Relaxed structures: amorphous Ta47Hf37Nb16 oxide

A learned potential made each cell by melting and quenching, and DFT then relaxed it at 0 K.

A cell of the glass, with its volume free (Hf11Nb5O72Ta15), relaxed in r2SCAN+rVV10:
103
Lattice="11.0437 0 0 0 11.0437 0 0 0 11.0437" pbc="T T T"
Hf 3.299 8.007 0.145
O 10.558 7.47 0.162
O 1.748 5.655 0.343
Ta 6.383 6.457 0.342
O 2.386 0.946 0.42
O 7.949 7.421 0.503
O 4.227 6.033 0.699
O 4.157 9.768 0.667
O 6.443 2.784 1.053
O 7.355 0.049 1.203
O 1.108 3.167 1.314
Ta 2.781 2.364 1.515
Ta 10.327 3.757 1.536
Ta 9.504 7.961 1.628
O 9.232 2.263 1.665
O 9.417 9.81 1.659
Ta 5.58 10.614 1.654
O 6.057 8.683 2.03
O 6.521 5.606 2.14
O 2.654 7.665 2.056
O 4.445 1.27 2.249
O 9.383 5.34 2.15
O 4.021 3.928 2.461
Nb 8.851 0.444 2.552
Nb 3.56 5.894 2.6
O 11.026 7.787 2.764
O 10.769 0.619 2.961
Hf 5.753 2.851 2.959
O 2.484 10.265 3.054
O 8.226 7.501 3.17
O 7.157 1.199 3.383
O 2.168 1.871 3.441
O 10.947 3.597 3.44
Ta 1.487 8.775 3.487
Ta 7.972 5.437 3.559
O 5.267 10.47 3.606
O 2.136 5.523 3.67
O 4.613 6.869 3.738
Ta 6.321 7.902 3.816
O 7.29 3.699 4.022
Hf 3.622 0.524 4.238
Ta 0.305 1.953 4.183
O 8.658 10.382 4.179
O 4.713 2.244 4.702
O 0.159 9.554 4.718
O 9.49 1.854 4.831
O 6.817 6.315 4.781
O 2.335 7.891 4.831
Hf 6.821 0.072 5.103
O 9.118 5.041 5.1
O 6.612 9.038 5.179
Nb 2.112 6.066 5.636
Ta 9.673 9.582 5.799
O 2.535 10.749 5.752
Hf 8.486 3.119 5.93
O 1.795 4.222 5.882
O 4.962 0.203 6.039
O 0.822 1.735 6.03
O 6.941 1.846 6.171
O 9.172 7.864 6.179
O 0.495 6.547 6.367
O 5.551 4.141 6.699
O 4.361 8.697 6.707
O 8.147 10.58 6.669
Hf 9.714 6.009 6.791
O 3.392 6.309 6.879
Hf 5.034 2.174 6.975
O 10.497 4.009 7.002
Nb 3.619 10.297 7.2
Ta 1.319 3.045 7.319
O 10.529 10.198 7.389
O 3.115 2.601 7.5
O 8.146 4.487 7.625
O 9.069 2.112 7.661
O 6.293 6.726 7.792
Nb 6.297 4.932 8.186
Hf 4.413 7.402 8.287
Hf 8.945 0.309 8.386
O 4.48 0.602 8.381
O 1.991 10.881 8.479
O 0.348 8.013 8.695
O 9.939 5.697 8.782
O 0.231 2.5 8.901
O 5.903 2.849 8.902
O 1.649 4.642 8.866
Ta 9.75 3.641 8.96
O 4.516 5.294 9.027
O 3.82 9.236 9.07
Ta 0.605 9.774 9.225
O 7.343 0.397 9.472
O 2.683 6.957 9.543
Hf 0.46 6.361 9.89
O 10.187 10.714 9.884
O 8.461 2.755 10.052
Hf 3.517 10.991 10.125
Ta 3.018 4.898 10.159
O 6.893 5.18 10.182
O 5.279 7.646 10.325
Ta 6.69 1.961 10.379
O 1.773 9.387 10.696
O 10.42 4.383 10.752
O 5.226 0.727 10.952
O 3.511 3.287 10.975

A cell of the glass, with its volume free (Hf11Nb5O67Ta13), relaxed in r2SCAN+rVV10:
96
Lattice="10.704 0 0 0 10.704 0 0 0 10.704" pbc="T T T"
O 7.668 1.567 0.162
O 1.63 6.591 0.25
O 5.976 9.461 0.201
O 3.617 8.941 0.264
O 5.36 5.994 0.521
Hf 1.864 10.111 0.576
Hf 8.08 3.571 0.717
Hf 9.51 0.605 0.764
O 2.968 1.603 0.751
O 0.719 3.877 0.751
Hf 7.68 8.208 0.791
O 8.606 9.737 1.533
O 9.571 2.42 1.557
O 8.527 6.644 1.613
O 6.445 3.75 1.703
O 2.904 5.153 1.751
O 1.183 8.578 1.767
Ta 4.88 4.773 1.943
Ta 4.811 9.248 1.978
O 0.393 0.299 2.15
O 6.23 7.896 2.126
Nb 1.982 6.983 2.28
O 3.104 10.319 2.326
O 0.191 5.885 2.391
O 5.37 0.554 2.464
O 3.713 7.795 2.524
Ta 3.337 1.589 2.56
Hf 0.083 3.811 2.626
O 8.788 4.356 2.694
O 4.348 3.07 2.874
O 1.642 2.491 2.973
Ta 9.235 6.343 3.373
O 5.276 5.74 3.452
Ta 0.561 0.928 3.892
O 8.183 8.039 3.858
O 5.539 9.301 3.941
O 7.34 2.068 4.061
O 1.983 6.515 4.082
Nb 6.378 0.493 4.162
Hf 6.302 7.297 4.165
O 10.053 2.298 4.267
O 7.73 5.664 4.525
O 2.435 0.86 4.558
O 10.237 4.865 4.561
O 10.297 7.428 4.731
O 10.62 10.123 4.742
Hf 8.41 3.726 4.844
O 7.805 10.252 5.051
O 5.01 1.113 5.342
Ta 9.215 8.963 5.417
O 3.843 3.983 5.466
O 3.119 8.995 5.466
Hf 0.949 6.028 5.723
O 5.659 7.471 6.095
Ta 3.114 0.089 6.245
O 6.729 3.581 6.159
Nb 4.857 2.942 6.345
O 2.866 6.397 6.553
O 8.247 7.715 6.577
O 1.006 4.198 6.669
Ta 3.902 7.869 6.766
O 9.105 3.916 6.886
O 9.664 9.756 7.15
O 1.551 10.519 7.158
O 3.503 1.721 7.306
O 0.398 7.137 7.267
O 4.478 9.909 7.341
O 10.598 1.68 8.026
O 7.371 1.829 7.991
O 6.772 5.657 7.966
Nb 7.116 7.614 8.022
Ta 7.546 3.81 8.088
O 4.994 3.536 8.204
Ta 0.161 3.605 8.188
O 3.003 8.369 8.444
O 6.667 9.559 8.423
Ta 0.069 10.52 8.467
O 5.197 7.524 8.691
Hf 1.45 7.146 8.93
O 3.119 5.739 9.121
O 1.877 3.104 9.169
O 0.566 5.219 9.198
Ta 7.185 0.541 9.281
O 9.097 3.675 9.338
Ta 4.531 9.541 9.342
Hf 3.604 2.103 9.412
Hf 5.07 5.364 9.384
O 2.97 0.081 9.485
O 5.275 0.796 9.515
O 8.065 7.547 9.581
O 0.781 9.013 9.579
O 8.964 10.5 9.554
O 6.791 4.093 9.876
O 0.477 0.62 10.347
O 4.009 3.822 10.597
Nb 2.115 4.708 10.594

A cell of the glass, with its volume free (Hf11Nb4O67Ta14), relaxed in r2SCAN+rVV10:
96
Lattice="10.7015 0 0 0 10.7015 0 0 0 10.7015" pbc="T T T"
O 8.353 7.656 0.053
O 5.916 2.02 0.544
O 8.987 2.698 0.465
O 4.431 10.382 0.505
O 1.625 10.185 0.668
Hf 3.235 8.795 0.818
O 1.306 3.646 0.933
O 0.369 6.341 0.943
O 6.108 6.576 1.025
Ta 9.264 6.157 1.12
Ta 4.37 1.357 1.232
O 3.987 4.643 1.171
Ta 2.224 5.495 1.165
O 7.661 10.061 1.291
O 6.871 4.112 1.38
Nb 6.802 8.408 1.679
O 0.374 1.558 1.833
O 2.934 7.057 1.915
O 5.006 8.585 2.221
O 9.299 4.748 2.328
Nb 5.443 4.644 2.369
O 8.283 7.235 2.462
O 2.855 1.465 2.593
Hf 1.036 10.453 2.637
O 10.305 9.19 2.702
O 2.666 9.342 2.756
Ta 1.37 2.945 2.904
O 5.404 0.622 2.993
O 1.92 4.752 2.969
O 7.945 1.922 3.207
O 4.86 3.05 3.175
O 4.937 6.178 3.604
O 7.086 9.107 3.571
Nb 8.579 3.608 3.74
Nb 7.07 0.347 3.856
O 10.5 3.108 3.867
O 7.036 4.827 3.871
Hf 3.839 8.078 3.917
Hf 9.117 8.315 4.076
O 10.452 6.713 4.242
Hf 4.205 1.574 4.583
O 2.339 2.572 4.606
O 8.813 10.4 4.689
O 0.929 0.111 4.821
O 3.863 10.177 4.878
Ta 6.325 6.304 5.128
O 7.922 7.134 5.245
O 2.179 7.992 5.224
O 5.19 7.807 5.446
O 6.312 1.021 5.451
O 8.674 3.509 5.583
O 1.844 5.18 5.801
O 4.348 3.313 5.911
Ta 0.67 6.748 5.855
O 10.152 8.582 5.917
Ta 10.22 10.516 6.054
Ta 2.346 3.45 6.321
Hf 2.65 9.842 6.434
O 6.397 5.082 6.509
O 3.083 1.213 6.63
O 0.572 2.823 6.698
O 10.082 5.478 6.863
O 9.095 1.049 6.968
Ta 9.67 3.722 7.303
O 3.647 8.501 7.513
O 0.812 10.132 7.451
O 3.814 5.769 7.625
Hf 7.129 1.084 7.666
Hf 5.098 4.283 7.696
O 1.237 7.294 7.659
O 5.174 0.13 7.97
O 7.381 9.764 8.042
O 3.091 3.267 8.128
O 8.005 3.199 8.179
O 6.55 7.149 8.203
Hf 5.454 8.819 8.405
O 5.587 2.416 8.472
Ta 3.798 1.444 8.552
Ta 2.789 6.942 8.689
O 2.786 10.547 8.797
O 10.527 3.688 9.104
O 6.011 4.788 9.506
Ta 1.001 9.937 9.512
O 7.683 1.072 9.597
O 9.951 9.347 9.553
O 0.404 1.068 9.688
O 4.266 7.7 9.822
O 2.327 5.599 9.945
Ta 6.828 6.504 9.95
O 1.877 8.26 9.992
Hf 8.099 9.844 9.986
Hf 7.257 3.139 10.236
O 8.377 5.265 10.301
O 6.351 8.746 10.277
O 3.388 1.943 10.379
Ta 0.024 2.606 10.633

A cell of the glass, with its volume free (Hf11Nb5O67Ta13), relaxed in r2SCAN+rVV10:
96
Lattice="11.1121 0 0 0 11.1121 0 0 0 11.1121" pbc="T T T"
Ta 8.93 1.045 0.045
O 1.059 2.49 0.193
O 10.32 10.684 0.271
O 4.788 6.071 0.419
Hf 9.433 8.731 0.428
O 9.682 6.764 0.596
O 7.642 4.958 0.662
O 2.264 10.673 0.673
O 5.551 3.099 0.98
O 9.496 2.325 1.339
O 10.723 4.711 1.34
O 3.664 8.502 1.453
Ta 0.707 10.511 1.575
Hf 3.574 3.038 1.663
O 8.371 0.172 1.77
Ta 0.339 2.985 1.843
O 11.106 8.651 1.76
O 5.687 10.283 1.799
O 1.928 6.313 1.924
Ta 3.74 6.753 1.887
Nb 6.559 4.448 2.03
O 8.303 8.68 2.116
Hf 11.063 6.621 2.153
Hf 3.709 10.451 2.233
O 0.286 1.047 2.336
O 3.761 1.28 2.484
O 1.896 3.516 2.691
O 4.504 4.709 2.663
O 7.515 3.172 2.807
Ta 7.162 10.095 2.841
O 1.755 10.15 3.16
Hf 8.809 1.652 3.269
O 6.817 5.879 3.464
O 9.639 6.396 3.522
O 10.38 3.068 3.616
O 4.356 7.095 3.689
O 7.218 0.481 3.976
O 6.726 8.697 4.239
O 4.023 9.771 4.163
O 9.841 0.249 4.332
O 1.117 7.673 4.344
Nb 8.173 7.147 4.35
Hf 4.933 5.344 4.689
O 5.757 3.554 4.788
O 9.244 8.745 4.92
Hf 2.095 9.529 5.001
O 8.59 2.741 5.21
O 0.3 5.176 5.241
O 3.084 5.28 5.443
Hf 5.013 8.493 5.399
Ta 10.647 3.503 5.47
Ta 1.686 6.492 5.69
O 1.082 2.515 5.777
Nb 9.685 10.306 5.825
O 8.254 6.431 6.006
O 5.662 6.693 6.028
O 3.039 8.019 6.007
Ta 6.923 2.863 6.126
O 0.555 10.235 6.123
O 2.851 0.009 6.175
O 5.486 1.542 6.37
O 8.001 10.695 6.72
O 10.225 1.034 6.865
O 5.095 9.802 6.923
Hf 1.208 0.988 7.014
O 6.805 4.485 7.009
O 9.958 3.789 7.23
Nb 4.468 0.394 7.33
O 0.938 6.926 7.375
O 7.725 2.219 7.809
Ta 7.056 6.268 7.771
O 9.856 9.255 7.777
O 7.271 8.183 7.906
O 2.9 1.375 8.237
Ta 9.553 2.209 8.276
Ta 8.252 9.75 8.389
O 2.758 4.45 8.644
O 0.514 2.084 8.668
O 5.42 6.189 8.731
O 5.359 0.635 9.002
O 8.307 5.761 9.092
O 9.103 0.483 9.248
Nb 0.943 6.86 9.279
O 5.26 3.654 9.444
Hf 2.209 2.774 9.654
O 0.064 5.33 9.774
Ta 4.028 5.356 9.8
O 2.732 6.847 9.87
O 9.337 2.927 10.095
O 0.011 8.186 10.07
Ta 5.455 2.062 10.317
O 8.084 9.429 10.293
Hf 9.348 4.987 10.684
O 7.12 1.327 10.933
O 3.685 1.773 10.879
O 3.07 4.179 11.094

A cell of the glass, with its volume free (Hf11Nb5O72Ta15), relaxed in r2SCAN+rVV10:
103
Lattice="11.4129 0 0 0 11.4129 0 0 0 11.4129" pbc="T T T"
O 0.953 0.272 0.048
O 3.687 1.752 0.087
O 8.62 6.57 0.245
Nb 6.802 7.137 0.317
O 2.162 8.071 0.267
O 7.824 8.955 0.254
O 5.795 5.36 0.399
O 5.024 8.642 0.437
O 9.201 0.832 0.538
O 10.097 4.148 0.512
Nb 2.582 0.526 0.933
O 1.393 4.698 0.962
O 10.226 9.869 0.975
O 3.562 10.466 1.434
O 7.021 11.345 1.397
Ta 3.322 8.533 1.628
O 3.649 6.598 1.783
O 4.344 3.796 1.863
Nb 8.61 10.451 1.892
Ta 11.269 4.484 1.956
O 6.334 7.085 2.102
Ta 5.11 5.421 2.314
O 2.094 1.06 2.632
O 0.068 6.188 2.723
O 1.791 9.089 2.784
O 9.336 0.249 3.137
O 0.25 3.067 3.096
O 8.163 9.141 3.111
O 6.719 4.527 3.2
O 4.405 8.683 3.45
O 9.537 4.865 3.683
O 4.659 5.934 4.181
Hf 1.222 1.791 4.3
O 7.132 6.887 4.429
Ta 0.887 9.308 4.373
O 0.159 11.137 4.37
Ta 7.877 5.104 4.508
O 10.541 8.446 4.502
Hf 11.059 6.301 4.627
Ta 5.217 7.633 4.685
O 2.849 2.735 4.91
O 1.413 7.328 4.863
Ta 9.711 0.481 4.989
Hf 8.446 8.52 5.01
O 8.362 1.865 5.115
O 8.559 10.474 5.394
O 10.953 1.894 5.644
O 9.21 6.512 5.588
O 0.227 4.715 5.674
O 5.303 1.953 5.817
O 1.971 9.548 5.859
O 6.523 8.612 5.96
O 7.319 4.25 6.149
O 1.756 1.004 6.267
O 4.17 7.66 6.3
Ta 3.504 1.929 6.513
Nb 7.048 1.986 6.461
Hf 2.132 7.613 6.746
O 10.133 0.032 7.037
O 0.053 6.941 7.077
O 9.149 8.718 7.084
O 7.222 0.341 7.173
O 2.309 5.56 7.341
O 3.823 0.258 7.507
Ta 0.185 1.219 7.55
Ta 0.48 4.814 7.541
Ta 9.556 6.932 7.557
O 7.617 6.495 7.674
O 0.848 3.032 7.782
O 3.53 3.265 7.77
O 5.282 5.825 7.771
Hf 5.934 7.83 7.767
O 9.974 4.992 8.045
Hf 8.543 10.484 8.11
O 7.326 2.791 8.153
Ta 6.956 4.661 8.32
O 1.864 8.774 8.312
O 4.507 9.125 8.456
Ta 2.833 10.375 8.525
O 1.236 11.403 8.598
Ta 3.738 5.047 8.728
O 6.979 9.395 8.74
O 10.739 1.565 9.216
O 5.426 4.127 9.421
O 9.591 7.26 9.388
O 3.129 6.651 9.491
O 8.408 0.432 9.608
O 0.559 5.275 9.553
O 10.008 9.855 9.691
O 8.042 4.87 9.763
O 6.061 7.5 9.924
Nb 5.364 9.524 10.183
Hf 9.968 5.357 10.348
O 3.503 10.445 10.263
O 5.977 11.245 10.428
O 3.165 4.391 10.456
Hf 10.54 0.175 10.618
Hf 1.762 6.166 11.013
Hf 9.757 8.35 11.134
Ta 7.388 0.912 11.174
O 6.604 2.553 11.333
O 11.175 6.848 11.344
Hf 4.773 3.45 11.351
